Relaxed point defects in BaGaSbO (P63mc)

Each is one defect in a periodic cell, named by the atoms that it adds and removes. Nearby atoms may have rearranged, and its site needn't be the most stable one. Unless it was free, the lattice is the bulk crystal's, which may come from another functional.

O in place of one Ga atom (Ba14Ga13O15Sb14, charge +1), relaxed in r2SCAN+rVV10:
56
Lattice="2.1601 11.2242 0 -8.6404 7.4828 0 -2.1601 3.7414 12.7073" pbc="T T T"
O -6.477 18.709 0.341
O -2.161 3.729 0.757
O -4.311 7.488 0.792
O 0.004 7.499 0.783
O -6.408 11.167 0.771
O -2.138 11.33 0.796
O -4.421 14.956 0.766
Ga -2.125 3.685 2.585
Ga -4.354 7.495 2.624
Ga 0.054 7.571 2.612
Ga -6.406 11.115 2.601
Ga -2.053 11.397 2.623
Ga -4.466 15.014 2.592
O -6.436 18.763 3.349
Sb -8.617 9.702 3.636
Sb 0.251 10.182 3.626
Sb -4.603 17.596 3.621
Sb -2.145 6.197 3.662
Sb -4.193 9.962 3.669
Sb -6.572 13.622 3.675
Sb -2.236 13.883 3.675
Ba -2.15 8.729 6.42
Ba -4.323 12.474 6.412
Ba -4.325 5.008 6.451
Ba -6.475 8.743 6.464
Ba -8.666 12.462 6.456
Ba -0.017 12.497 6.466
Ba -6.488 16.205 6.464
O -4.3 7.503 7.148
O -6.484 11.239 7.139
O -2.167 11.217 7.135
O -4.319 14.964 7.149
O -2.187 3.761 7.199
O -8.647 14.954 7.153
O -6.483 18.715 7.155
Ga -4.331 7.495 9.017
Ga -6.487 11.24 9.009
Ga -2.167 11.214 9.004
Ga -8.653 14.958 9.024
Ga -4.329 14.958 9.018
Ga -6.496 18.708 9.021
Ga -2.184 3.747 9.075
Sb -2.157 8.735 9.993
Sb -6.474 8.754 9.995
Sb -8.618 12.487 9.998
Sb -4.306 12.469 9.982
Sb -0.003 12.459 10
Sb -6.479 16.217 10.002
Sb -2.186 16.241 9.998
Ba -2.137 6.156 12.663
Ba -8.71 10.024 12.677
Ba -4.313 9.984 12.702
Ba -6.398 13.72 12.693
Ba -2.097 13.788 12.671
Ba -8.684 17.413 12.676
Ba -4.359 17.532 12.673

O in place of one Ga atom (Ba14Ga13O15Sb14, charge -1), relaxed in r2SCAN+rVV10:
56
Lattice="2.1601 11.2242 0 -8.6404 7.4828 0 -2.1601 3.7414 12.7073" pbc="T T T"
Ba -0.026 10.027 0.023
O 2.054 11.203 0.014
Ba -6.554 13.686 0.043
Ba -2.25 13.738 0.03
Ba -2.144 6.2 0.065
Ba -6.611 6.347 0.083
Ba -4.324 9.934 0.105
O -2.208 3.674 0.766
O -6.476 11.198 0.826
O -4.436 14.982 0.78
O -4.26 7.437 0.877
O -0.016 7.485 0.853
O -2.248 11.293 0.874
Ga -2.13 3.551 2.604
Ga -4.455 15.055 2.62
Ga -4.258 7.384 2.734
Ga 0.013 7.612 2.71
O -7.39 8.101 2.725
Ga -6.534 11.153 2.681
Ga -2.166 11.247 2.733
Sb -8.564 9.587 3.591
Sb 0.156 10.172 3.613
Sb -2.029 6.097 3.673
Sb -6.64 6.426 3.653
Sb -4.344 9.924 3.683
Sb -6.542 13.687 3.687
Sb -2.261 13.826 3.668
Ba -2.151 8.736 6.315
Ba -4.313 4.996 6.405
Ba -6.483 8.727 6.442
Ba -8.659 12.45 6.428
Ba -4.343 12.463 6.362
Ba -0.026 12.452 6.393
Ba -6.535 16.218 6.362
O -4.311 7.491 7.129
O -6.49 11.219 7.141
O -2.191 11.209 7.128
O -8.667 14.94 7.141
O -4.351 14.973 7.096
O -2.181 3.727 7.179
O -6.492 18.698 7.155
Ga -4.35 7.472 8.998
Ga -6.499 11.221 9.012
Ga -2.185 11.203 8.995
Ga -8.676 14.944 9.009
Ga -4.357 14.96 8.965
Ga -6.519 18.69 9.021
Ga -2.201 3.715 9.061
Sb -6.496 8.738 10.017
Sb -2.178 8.721 9.99
Sb -0.021 12.439 10.016
Sb -8.634 12.47 10.01
Sb -4.325 12.477 9.997
Sb -6.498 16.192 10.003
Sb -2.215 16.223 9.991
Ba -2.164 6.124 12.687

O in place of one Ga atom (Ba14Ga13O15Sb14, charge -3), relaxed in r2SCAN+rVV10:
56
Lattice="2.1601 11.2242 0 -8.6404 7.4828 0 -2.1601 3.7414 12.7073" pbc="T T T"
Ba -2.094 6.073 0.128
Ba -6.52 13.638 0.112
Ba -2.163 13.722 0.122
Ba -4.398 9.89 0.179
Ba 0.054 1.985 0.508
O -4.371 14.924 0.777
O -4.141 7.41 0.857
O -0.009 7.392 0.882
O -6.517 11.189 0.942
O -2.293 11.273 0.877
O -2.127 3.608 0.963
O -7.096 7.743 1.952
Ga -4.387 15.162 2.628
Ga -4.233 7.411 2.722
Ga -2.166 11.231 2.747
Ga -2.098 3.681 2.834
Ga -0.001 7.594 2.753
Ga -6.569 11.215 2.809
Sb -6.636 6.559 3.453
Sb 0.148 10.151 3.533
Sb -2.101 6.209 3.729
Sb -4.358 9.959 3.707
Sb -6.467 13.785 3.695
Sb -2.269 13.816 3.701
Sb -8.655 9.987 3.911
Ba -2.151 8.769 6.263
Ba -4.383 12.499 6.345
Ba -6.532 16.27 6.28
Ba -4.319 5.017 6.365
Ba -6.515 8.777 6.375
Ba -8.695 12.489 6.423
Ba -0.028 12.494 6.352
O -4.32 7.512 7.085
O -2.227 11.237 7.078
O -8.643 15.035 7.127
O -4.362 15.024 7.088
O -6.489 18.713 7.138
O -2.235 3.761 7.217
O -6.519 11.253 7.165
Ga -2.214 11.191 8.945
Ga -4.345 7.482 8.952
Ga -6.552 11.251 9.03
Ga -8.669 14.993 8.991
Ga -4.348 14.994 8.961
Ga -6.531 18.692 9.002
Ga -2.238 3.717 9.103
Sb -6.482 8.734 9.993
Sb -2.188 8.722 9.995
Sb -0.055 12.4 9.995
Sb -8.684 12.529 10.04
Sb -4.35 12.483 9.978
Sb -6.488 16.208 10.018
Sb -2.22 16.265 10.029
O -0.197 14.663 12.383
Ba -8.736 9.989 12.648
Ba -2.287 13.624 12.689

O in place of one Ga atom (Ba14Ga13O15Sb14, charge -5), loosely relaxed in r2SCAN+rVV10:
56
Lattice="2.1601 11.2242 0 -8.6404 7.4828 0 -2.1601 3.7414 12.7073" pbc="T T T"
O -0.014 0.27 0.023
Ba -6.458 13.82 0.034
Ba 0.003 2.632 0.138
Ba -6.688 6.34 0.194
Ba -2.245 6.255 0.216
Ba -4.284 9.993 0.23
Ba 0.205 10.054 0.184
Ba -2.087 13.693 0.225
O -0.126 7.387 0.789
O -4.162 14.895 0.788
O -2.135 11.205 0.949
O -6.4 11.3 0.898
O -2.198 3.8 0.978
O -4.368 7.53 0.964
O -6.469 16.03 1.463
Ga 0.591 7.861 2.462
Ga -4.853 15.359 2.47
Ga -6.556 11.214 2.777
Ga -2.091 11.255 2.841
Ga -2.138 3.786 2.89
Ga -4.319 7.417 2.858
Sb -8.66 9.831 3.622
Sb -2.016 6.349 3.701
Sb -6.586 6.393 3.739
Sb -4.356 9.996 3.717
Sb -2.256 13.767 3.721
Sb 0.06 10.085 3.759
Sb -6.44 13.675 3.777
Ba -4.335 5.03 6.247
Ba -6.528 8.76 6.294
Ba -2.153 8.753 6.301
Ba -8.66 12.483 6.292
Ba -4.302 12.503 6.344
Ba -0.004 12.512 6.285
Ba -6.488 16.257 6.275
O -4.353 7.537 7.112
O -6.472 11.254 7.137
O -8.634 14.996 7.138
O -4.345 14.989 7.132
O -2.159 3.781 7.161
O -2.159 11.251 7.153
O -6.486 18.722 7.159
Ga -2.175 3.796 9.022
Ga -4.362 7.513 8.965
Ga -2.158 11.25 9.009
Ga -6.494 11.267 8.996
Ga -8.644 14.977 8.994
Ga -4.32 15 8.986
Ga -6.499 18.732 9.013
Sb -6.482 8.779 10.014
Sb -2.17 8.76 9.986
Sb -8.617 12.52 10.028
Sb -4.305 12.517 10.026
Sb 0.005 12.516 9.967
Sb -6.467 16.243 10.013
Sb -2.18 16.278 10

O in place of one Ga atom (Ba14Ga13O15Sb14, charge -2, atomic moments summing to 0.5 μB), loosely relaxed in r2SCAN+rVV10:
56
Lattice="2.1601 11.2242 0 -8.6404 7.4828 0 -2.1601 3.7414 12.7073" pbc="T T T"
Ba -0.057 10.022 0.043
Ba -2.156 6.189 0.095
Ba -4.338 9.941 0.12
Ba -6.531 13.707 0.07
Ba -2.241 13.759 0.089
Ba -6.667 6.42 0.228
O -2.205 3.691 0.82
O -6.474 11.218 0.811
O -4.423 15.009 0.81
O -4.242 7.457 0.906
O -0.021 7.463 0.852
O -2.268 11.296 0.881
O -7.3 7.901 2.644
Ga -2.073 3.567 2.679
Ga -0.002 7.579 2.721
Ga -6.57 11.14 2.674
Ga -4.421 15.056 2.666
Ga -4.212 7.402 2.771
Ga -2.174 11.233 2.75
Sb -8.565 9.546 3.517
Sb 0.105 10.116 3.592
Sb -2.046 6.111 3.677
Sb -6.509 6.359 3.699
Sb -4.366 9.941 3.68
Sb -6.531 13.684 3.666
Sb -2.237 13.808 3.696
Ba -2.153 8.736 6.293
Ba -4.337 12.472 6.347
Ba -0.016 12.461 6.332
Ba -6.539 16.216 6.334
Ba -4.321 5.002 6.391
Ba -6.504 8.736 6.411
Ba -8.655 12.431 6.382
O -4.326 7.508 7.121
O -6.483 11.226 7.143
O -2.177 11.222 7.109
O -8.667 14.93 7.132
O -4.36 14.978 7.096
O -2.186 3.727 7.172
O -6.502 18.695 7.152
Ga -4.364 7.49 8.988
Ga -6.503 11.229 9.011
Ga -2.17 11.215 8.974
Ga -8.675 14.932 8.999
Ga -4.36 14.969 8.963
Ga -6.527 18.695 9.015
Ga -2.208 3.723 9.053
Sb -6.508 8.749 10.022
Sb -2.178 8.736 9.972
Sb -8.639 12.462 10.01
Sb -4.321 12.476 9.97
Sb -0.021 12.453 10.007
Sb -6.502 16.198 9.995
Sb -2.223 16.237 9.976
O -0.176 14.98 12.647
Ba -2.188 6.154 12.7

O in place of one Ga atom (Ba14Ga13O15Sb14, charge -4, atomic moments summing to 0.5 μB), loosely relaxed in r2SCAN+rVV10:
56
Lattice="2.1601 11.2242 0 -8.6404 7.4828 0 -2.1601 3.7414 12.7073" pbc="T T T"
O 0.007 0.267 0.042
Ba -6.479 13.82 0.019
Ba 0.011 2.626 0.086
Ba -6.674 6.333 0.144
Ba 0.202 10.077 0.146
Ba -2.232 6.237 0.188
Ba -4.276 9.989 0.184
Ba -2.114 13.707 0.185
O -0.147 7.415 0.79
O -4.184 14.899 0.801
O -4.352 7.515 0.929
O -2.147 11.224 0.926
O -6.396 11.295 0.875
O -2.19 3.767 0.957
O -6.493 16.051 1.466
Ga 0.566 7.891 2.453
Ga -4.92 15.368 2.451
Ga -6.532 11.189 2.742
Ga -2.152 3.73 2.848
Ga -4.285 7.412 2.807
Ga -2.136 11.262 2.808
Sb -8.625 9.786 3.633
Sb -2.005 6.289 3.699
Sb -4.351 9.975 3.727
Sb -2.246 13.791 3.708
Sb -6.53 6.387 3.759
Sb 0.035 10.145 3.769
Sb -6.487 13.669 3.784
Ba -4.319 5.035 6.309
Ba -6.505 8.768 6.339
Ba -2.155 8.757 6.306
Ba -8.653 12.487 6.346
Ba -0.005 12.509 6.311
Ba -6.492 16.256 6.309
Ba -4.302 12.507 6.351
O -4.341 7.538 7.142
O -6.464 11.261 7.145
O -8.636 14.995 7.14
O -4.341 14.998 7.139
O -2.159 3.779 7.172
O -2.162 11.252 7.154
O -6.481 18.727 7.161
Ga -2.17 3.794 9.037
Ga -4.36 7.517 8.999
Ga -6.482 11.278 9.007
Ga -2.161 11.251 9.014
Ga -8.642 14.979 8.999
Ga -4.323 15.008 8.997
Ga -6.501 18.731 9.018
Sb -6.492 8.788 10.029
Sb -2.163 8.761 9.993
Sb -8.612 12.52 10.046
Sb -4.295 12.528 10.038
Sb 0.001 12.518 9.987
Sb -6.471 16.241 10.025
Sb -2.171 16.274 10.021

Sb in place of one O atom (Ba14Ga14O13Sb15, charge -1), relaxed in r2SCAN+rVV10:
56
Lattice="2.1601 11.2242 0 -8.6404 7.4828 0 -2.1601 3.7414 12.7073" pbc="T T T"
Ba -0.035 3.107 0.033
Ba -5.949 5.957 0.011
Ba -0.488 9.664 0.009
Ba -2.046 13.542 0.043
Ba -6.381 13.9 0.046
Ba -4.525 9.969 0.052
Sb -6.473 18.724 0.251
O -2.331 3.868 0.888
O -0.022 7.288 0.876
O -4.142 7.563 0.878
O -2.367 11.156 0.875
O -6.435 11.448 0.875
O -4.149 14.813 0.872
Ga -2.213 3.772 2.749
Ga 0.011 7.442 2.736
Ga -4.267 7.528 2.739
Ga -2.208 11.186 2.731
Ga -6.483 11.312 2.733
Ga -4.234 14.938 2.729
Ga -6.449 18.722 2.776
Sb -6.41 6.2 3.698
Sb -2.166 6.241 3.747
Sb -0.047 9.939 3.684
Sb -8.659 10.042 3.701
Sb -4.383 9.992 3.713
Sb -2.148 13.657 3.728
Sb -6.455 13.765 3.713
Ba -6.489 8.691 6.324
Ba -6.489 16.223 6.343
Ba -4.327 4.964 6.389
Ba -2.158 8.755 6.351
Ba -8.658 12.473 6.373
Ba -4.357 12.476 6.363
Ba 0.013 12.47 6.358
O -2.157 3.727 7.142
O -4.3 7.472 7.081
O -6.501 11.18 7.071
O -2.179 11.263 7.083
O -8.637 14.983 7.104
O -4.35 14.969 7.12
O -6.478 18.691 7.096
Ga -4.292 7.437 8.941
Ga -6.548 11.186 8.932
Ga -2.164 11.276 8.944
Ga -2.165 3.725 9.009
Ga -8.629 14.941 8.966
Ga -4.334 14.986 8.983
Ga -6.515 18.686 8.96
Sb -6.433 8.681 9.892
Sb -2.135 8.793 9.897
Sb -4.389 12.453 9.905
Sb -8.628 12.47 9.991
Sb 0.012 12.468 9.988
Sb -6.48 16.222 9.998
Sb -2.145 16.208 9.997
Ba -4.322 9.985 12.696

Sb in place of one Ba atom (Ba13Ga14O14Sb15, charge +1), loosely relaxed in r2SCAN+rVV10:
56
Lattice="2.1601 11.2242 0 -8.6404 7.4828 0 -2.1601 3.7414 12.7073" pbc="T T T"
Ba -4.397 9.938 0.005
Ba 0.009 10.085 0.004
O -4.276 7.433 0.717
O 0.039 7.551 0.72
O -2.221 11.224 0.727
O -4.317 14.972 0.675
O -1.601 3.441 0.817
O -8.642 8.129 0.814
O -7.021 10.91 0.819
Ga -4.309 14.983 2.539
Ga -4.288 7.447 2.589
Ga 0.047 7.536 2.591
Ga -2.196 11.245 2.598
Ga -1.969 3.66 2.703
Ga -6.648 11.13 2.705
Ga -6.469 18.922 2.698
Sb -6.532 6.256 3.539
Sb -6.477 13.679 3.55
Sb -2.115 6.203 3.553
Sb -4.379 9.952 3.561
Sb 0.013 10.032 3.566
Sb -2.129 13.758 3.554
Sb -8.647 9.976 3.96
Ba -4.326 4.984 6.375
Ba -2.167 8.733 6.363
Ba -8.647 12.491 6.448
Ba -4.335 12.469 6.371
Ba -6.484 16.222 6.385
Ba -6.479 8.718 6.46
Ba -0.026 12.459 6.457
O -4.33 14.959 7.14
O -2.18 3.742 7.175
O -4.3 7.469 7.151
O -6.467 11.232 7.176
O -2.2 11.208 7.15
O -8.642 15.003 7.155
O -6.49 18.691 7.203
Ga -2.182 3.733 9.04
Ga -4.319 7.467 9.018
Ga -6.493 11.237 9.042
Ga -2.204 11.193 9.018
Ga -8.649 14.977 9.022
Ga -4.317 14.957 9.009
Ga -6.495 18.694 9.069
Sb -6.462 8.744 10.046
Sb -2.154 8.714 10.018
Sb -8.655 12.49 10.025
Sb -4.313 12.483 10.029
Sb -0.025 12.467 10.043
Sb -6.46 16.192 10.033
Sb -2.154 16.222 10.02
Sb -2.154 6.249 12.637
Ba -4.226 9.94 12.705
Ba -8.656 10.04 12.684
Ba -8.665 17.415 12.692
Ba -4.25 17.462 12.697

Sb in place of one Ba atom (Ba13Ga14O14Sb15, charge -1), relaxed in r2SCAN+rVV10:
56
Lattice="2.1601 11.2242 0 -8.6404 7.4828 0 -2.1601 3.7414 12.7073" pbc="T T T"
Ba -0.039 10.019 0.009
Ba -2.183 13.62 0.028
Ba -6.497 13.73 0.003
Sb -0.852 1.997 0.52
O -2.292 3.852 0.826
O -4.271 7.44 0.806
O 0 7.515 0.82
O -2.272 11.113 0.788
O -4.317 14.983 0.797
O -6.391 18.567 0.812
O -6.1 11.47 0.901
Ga -2.176 11.185 2.636
Ga -4.325 14.97 2.65
Ga -2.27 3.796 2.692
Ga -4.286 7.493 2.659
Ga 0.019 7.492 2.671
Ga -6.37 11.291 2.682
Ga -6.442 18.583 2.681
Sb -8.638 9.974 3.394
Sb -6.431 6.21 3.68
Sb -2.158 6.25 3.685
Sb -4.299 9.941 3.714
Sb -0.021 9.968 3.661
Sb -2.211 13.673 3.651
Sb -6.483 13.765 3.713
Ba -6.466 8.718 6.345
Ba -8.628 12.471 6.344
Ba 0.006 12.478 6.319
Ba -4.316 4.992 6.384
Ba -2.147 8.726 6.396
Ba -4.318 12.478 6.372
Ba -6.476 16.211 6.389
O -2.147 3.74 7.097
O -4.317 7.481 7.139
O -6.473 11.202 7.078
O -2.132 11.243 7.088
O -8.626 14.945 7.137
O -4.3 14.977 7.146
O -6.479 18.725 7.103
Ga -2.137 3.732 8.97
Ga -4.303 7.493 9.009
Ga -6.505 11.229 8.953
Ga -2.148 11.184 8.959
Ga -8.648 14.938 9.009
Ga -4.294 14.971 9.017
Ga -6.484 18.714 8.975
Sb -6.459 8.736 9.968
Sb -2.13 8.729 10.01
Sb -8.632 12.458 9.986
Sb -4.299 12.459 9.96
Sb 0.009 12.483 9.965
Sb -6.465 16.228 9.977
Sb -2.086 16.241 10.012
Ba -8.58 9.976 12.687
Ba -4.253 9.973 12.694
Ba -6.583 13.667 12.676

Sb in place of one Ba atom (Ba13Ga14O14Sb15, charge -2, atomic moments summing to 0.5 μB), relaxed in r2SCAN+rVV10:
56
Lattice="2.1601 11.2242 0 -8.6404 7.4828 0 -2.1601 3.7414 12.7073" pbc="T T T"
Ba -6.419 6.219 0.001
Ba -2.081 6.254 -0.001
Ba -0.003 10.082 0.011
Ba -2.117 13.621 0.029
Ba -6.485 13.725 0.009
Sb -0.799 2.055 0.381
O -2.246 3.882 0.847
O -4.271 7.437 0.809
O 0.018 7.546 0.813
O -2.261 11.122 0.806
O -4.299 14.962 0.802
O -6.35 18.605 0.828
O -6.116 11.455 0.904
Ga -2.158 3.761 2.708
Ga -4.284 7.474 2.667
Ga 0.026 7.529 2.666
Ga -2.183 11.187 2.656
Ga -6.419 11.272 2.683
Ga -4.306 14.954 2.657
Ga -6.422 18.709 2.69
Sb -8.607 9.992 3.61
Sb 0.004 10.007 3.647
Sb -2.17 13.683 3.639
Sb -6.448 6.203 3.659
Sb -2.139 6.26 3.684
Sb -4.319 9.93 3.708
Sb -6.49 13.766 3.69
Ba -4.333 4.976 6.349
Ba -4.325 12.437 6.323
Ba 0.01 12.487 6.349
Ba -6.48 8.705 6.379
Ba -2.16 8.72 6.382
Ba -8.638 12.458 6.379
Ba -6.518 16.213 6.359
O -4.366 14.936 7.008
O -2.17 3.745 7.124
O -4.311 7.464 7.133
O -6.472 11.195 7.091
O -2.137 11.231 7.084
O -8.649 14.946 7.149
O -6.49 18.709 7.133
Ga -4.32 14.958 8.883
Ga -2.18 3.741 8.997
Ga -4.312 7.459 9.006
Ga -6.505 11.231 8.963
Ga -2.17 11.167 8.955
Ga -8.658 14.938 9.023
Ga -6.495 18.694 9.005
Sb -4.3 12.483 9.933
Sb -6.459 8.729 9.986
Sb -2.15 8.713 10.015
Sb -8.651 12.452 10
Sb -0.012 12.475 9.981
Sb -6.456 16.192 9.964
Sb -2.179 16.196 9.973
Ba -6.566 13.672 12.698

Sb in place of one Ga atom (Ba14Ga13O14Sb15, charge +2), loosely relaxed in r2SCAN+rVV10:
56
Lattice="2.1601 11.2242 0 -8.6404 7.4828 0 -2.1601 3.7414 12.7073" pbc="T T T"
O -4.317 7.494 0.75
O -2.155 3.747 0.75
O -0.003 7.473 0.752
O -6.46 11.223 0.753
O -2.148 11.235 0.752
O -4.325 14.963 0.755
O -6.477 18.704 0.889
Ga -2.227 3.792 2.59
Ga 0.009 7.407 2.592
Ga -4.234 7.555 2.589
Ga -6.366 11.258 2.593
Ga -2.194 11.292 2.594
Ga -4.33 14.894 2.595
Sb -6.467 18.713 2.854
Sb -6.312 6.146 3.675
Sb -2.176 6.235 3.662
Sb -0.171 9.87 3.675
Sb -4.294 9.977 3.658
Sb -8.633 10.164 3.671
Sb -6.502 13.7 3.657
Sb -2.168 13.732 3.653
Ba -6.477 8.737 6.428
Ba -4.328 12.471 6.411
Ba -0.025 12.468 6.414
Ba -6.489 16.199 6.428
Ba -4.309 4.968 6.466
Ba -2.204 8.714 6.469
Ba -8.643 12.503 6.461
O -6.489 18.708 7.122
O -2.145 3.73 7.159
O -4.347 7.46 7.188
O -6.486 11.229 7.155
O -2.17 11.219 7.156
O -8.654 14.985 7.176
O -4.324 14.962 7.151
Ga -2.163 3.726 9.024
Ga -6.491 11.223 9.019
Ga -2.174 11.224 9.021
Ga -8.654 14.974 9.042
Ga -4.337 14.953 9.016
Ga -6.495 18.696 8.993
Ga -4.347 7.46 9.054
Sb -6.495 8.738 9.994
Sb -2.167 8.74 10.013
Sb -8.638 12.477 10.016
Sb -4.317 12.471 9.994
Sb 0.015 12.467 10
Sb -6.468 16.225 9.993
Sb -2.15 16.194 10.02
Ba -6.461 13.729 12.645
Ba -8.635 17.461 12.649
Ba -2.148 6.289 12.658
Ba -8.589 9.955 12.658
Ba -4.322 9.983 12.65
Ba -2.197 13.69 12.655
Ba -4.316 17.468 12.651

Sb in place of one Ga atom (Ba14Ga13O14Sb15, charge +1, atomic moments summing to 0.5 μB), relaxed in r2SCAN+rVV10:
56
Lattice="2.1601 11.2242 0 -8.6404 7.4828 0 -2.1601 3.7414 12.7073" pbc="T T T"
O 0.009 7.474 0.749
O -2.173 3.742 0.752
O -4.281 7.501 0.756
O -6.482 11.239 0.752
O -2.175 11.225 0.751
O -4.306 14.974 0.768
O -6.471 18.707 0.798
Ga -2.228 3.773 2.605
Ga 0.013 7.412 2.602
Ga -4.199 7.546 2.607
Ga -6.424 11.265 2.604
Ga -2.234 11.264 2.603
Ga -4.289 14.919 2.622
Sb -6.464 18.693 2.799
Sb -4.351 9.987 3.643
Sb -6.47 13.729 3.635
Sb -2.164 13.696 3.643
Sb -6.211 6.148 3.688
Sb -2.138 6.216 3.651
Sb -0.261 9.849 3.687
Sb -8.658 10.215 3.682
Ba -6.482 8.736 6.405
Ba -4.329 12.47 6.39
Ba -0.023 12.465 6.391
Ba -6.486 16.205 6.383
Ba -4.297 4.956 6.451
Ba -2.218 8.711 6.456
Ba -8.638 12.509 6.451
O -6.49 18.705 7.123
O -2.134 3.723 7.162
O -4.358 7.452 7.185
O -6.482 11.227 7.158
O -2.172 11.222 7.159
O -8.65 14.998 7.165
O -4.329 14.962 7.153
Ga -2.16 3.723 9.025
Ga -4.35 7.456 9.049
Ga -6.491 11.219 9.022
Ga -2.17 11.227 9.022
Ga -8.652 14.977 9.028
Ga -4.342 14.957 9.017
Ga -6.497 18.697 8.992
Sb -6.492 8.732 10.001
Sb -2.162 8.74 10.012
Sb -8.639 12.479 10.012
Sb -4.318 12.476 10.002
Sb 0.017 12.473 10.007
Sb -6.474 16.226 9.995
Sb -2.152 16.189 10.019
Ba -2.16 6.285 12.683
Ba -8.575 9.968 12.696
Ba -4.306 9.976 12.676
Ba -6.486 13.73 12.672
Ba -2.197 13.696 12.691
Ba -8.62 17.474 12.681
Ba -4.319 17.457 12.676

Ba in place of one O atom (Ba15Ga14O13Sb14, charge +2), relaxed in r2SCAN+rVV10:
56
Lattice="2.1601 11.2242 0 -8.6404 7.4828 0 -2.1601 3.7414 12.7073" pbc="T T T"
Ba -2.153 6.235 0.033
Ba -4.448 10.004 0.07
Ba -2.115 13.59 0.075
Ba -6.385 13.82 0.074
Ba -0.024 3.044 0.213
Ba -5.982 5.995 0.215
Ba -0.462 9.679 0.234
O -2.293 3.827 0.884
O -0.002 7.323 0.889
O -4.166 7.556 0.892
O -2.316 11.165 0.901
O -6.45 11.384 0.893
O -4.189 14.869 0.89
Ga -6.463 18.723 2.326
Ga -2.2 3.758 2.765
Ga 0.027 7.434 2.77
Ga -4.262 7.528 2.773
Ga -2.199 11.203 2.78
Ga -6.475 11.282 2.771
Ga -4.254 14.96 2.767
Sb -6.521 6.281 3.628
Sb -8.658 9.928 3.633
Sb 0.05 9.986 3.626
Sb -2.154 6.229 3.725
Sb -4.368 9.987 3.729
Sb -6.441 13.749 3.718
Sb -2.158 13.68 3.733
Ba -4.389 5.02 6.276
Ba -6.499 8.728 6.336
Ba -2.159 8.73 6.332
Ba 0.005 12.41 6.278
Ba -8.601 12.48 6.291
Ba -6.487 16.227 6.324
Ba -4.324 12.471 6.377
O -2.181 3.736 6.938
O -4.318 7.501 7.126
O -6.475 11.207 7.147
O -2.169 11.215 7.131
O -8.632 14.974 7.114
O -4.352 14.968 7.131
O -6.472 18.698 7.134
Ga -2.184 3.728 8.742
Ga -4.309 7.543 8.968
Ga -6.45 11.171 8.99
Ga -2.227 11.196 8.973
Ga -4.407 14.942 8.974
Ga -8.635 15.027 8.956
Ga -6.438 18.655 8.975
Sb 0.004 12.398 9.888
Sb -8.587 12.509 9.887
Sb -2.227 16.247 9.885
Sb -6.462 8.705 9.997
Sb -2.134 8.749 9.993
Sb -4.337 12.479 10.013
Sb -6.488 16.219 10.029
Ba -2.169 3.745 11.732

Ba in place of one O atom (Ba15Ga14O13Sb14, charge +4), relaxed in r2SCAN+rVV10:
56
Lattice="2.1601 11.2242 0 -8.6404 7.4828 0 -2.1601 3.7414 12.7073" pbc="T T T"
Ba -4.48 10.037 0.019
Ba -2.123 13.54 0.009
Ba -6.357 13.824 0.007
O -2.375 3.876 0.796
O 0.01 7.303 0.794
O -4.153 7.595 0.814
O -2.298 11.141 0.847
O -6.482 11.379 0.849
O -4.189 14.845 0.857
Ga -2.326 3.815 2.663
Ga 0.037 7.36 2.661
Ga -4.205 7.601 2.679
Ga -2.231 11.236 2.708
Ga -6.424 11.297 2.71
Ga -4.286 14.864 2.717
Ga -6.478 18.714 3.16
Sb -6.427 6.224 3.464
Sb -0.036 9.913 3.491
Sb -8.701 10.033 3.46
Sb -2.167 6.248 3.69
Sb -4.356 10 3.723
Sb -6.478 13.732 3.72
Sb -2.164 13.672 3.726
Ba -4.321 4.96 6.347
Ba -6.467 8.685 6.347
Ba 0.003 12.47 6.343
Ba -2.139 8.764 6.36
Ba -8.661 12.487 6.351
Ba -4.375 12.485 6.395
Ba -6.485 16.207 6.374
O -2.161 3.727 7.136
O -4.255 7.435 7.113
O -6.564 11.171 7.126
O -2.159 11.301 7.14
O -8.628 14.952 7.169
O -4.313 15.002 7.181
O -6.501 18.707 7.153
Ga -2.162 3.718 8.955
Ga -4.217 7.479 8.952
Ga -6.55 11.113 8.964
Ga -2.221 11.314 8.978
Ga -8.626 15.004 9.011
Ga -4.367 14.978 9.024
Ga -6.46 18.659 8.997
Sb -6.38 8.623 9.896
Sb -2.118 8.854 9.904
Sb -4.458 12.451 9.92
Sb -8.652 12.462 10.029
Sb 0.027 12.486 10.044
Sb -6.481 16.227 10.033
Sb -2.114 16.197 10.045
Ba -2.097 3.745 12.307
Ba -2.792 13.316 12.632
Ba -2.233 7.047 12.664
Ba -7.877 9.575 12.67
Ba -4.314 10.013 12.651

Ba in place of one O atom (Ba15Ga14O13Sb14, charge -2), relaxed in r2SCAN+rVV10:
56
Lattice="2.1601 11.2242 0 -8.6404 7.4828 0 -2.1601 3.7414 12.7073" pbc="T T T"
Ba -2.133 6.235 0.022
Ba -4.534 9.947 0.071
Ba -2.06 13.552 0.075
Ba -6.382 13.884 0.092
Ba -0.026 2.929 0.22
Ba -6.059 6.047 0.219
Ba -0.403 9.763 0.238
O -2.312 3.863 0.925
O -0.015 7.316 0.925
O -4.122 7.538 0.923
O -2.404 11.147 0.931
O -6.451 11.45 0.922
O -4.144 14.845 0.923
Ga -6.44 18.815 2.133
Ga -2.191 3.763 2.799
Ga -4.272 7.5 2.798
Ga 0.023 7.456 2.8
Ga -2.221 11.159 2.801
Ga -6.506 11.303 2.792
Ga -4.223 14.975 2.794
Sb -6.512 6.276 3.646
Sb 0.033 9.996 3.632
Sb -8.661 9.955 3.665
Sb -4.403 9.98 3.739
Sb -2.149 13.659 3.745
Sb -6.425 13.77 3.741
Sb -2.15 6.239 3.758
Ba -4.394 5.009 6.302
Ba -6.5 8.719 6.323
Ba -2.162 8.732 6.334
Ba 0.018 12.436 6.295
Ba -8.593 12.476 6.306
Ba -6.5 16.232 6.308
Ba -4.31 12.467 6.372
O -2.172 3.759 6.95
O -4.33 7.506 7.084
O -6.439 11.196 7.096
O -2.155 11.209 7.097
O -8.634 14.98 7.08
O -4.382 14.957 7.1
O -6.463 18.686 7.091
Ga -2.177 3.779 8.781
Ga -8.638 14.969 8.947
Ga -4.343 7.493 8.951
Ga -6.433 11.201 8.965
Ga -2.161 11.196 8.965
Ga -4.406 14.962 8.967
Ga -6.47 18.679 8.957
Sb 0.02 12.432 9.867
Sb -8.56 12.472 9.878
Sb -2.246 16.22 9.876
Sb -6.476 8.703 9.973
Sb -2.147 8.703 9.97
Sb -4.293 12.466 9.986
Sb -6.507 16.209 10.005
Ba -2.17 3.69 11.79
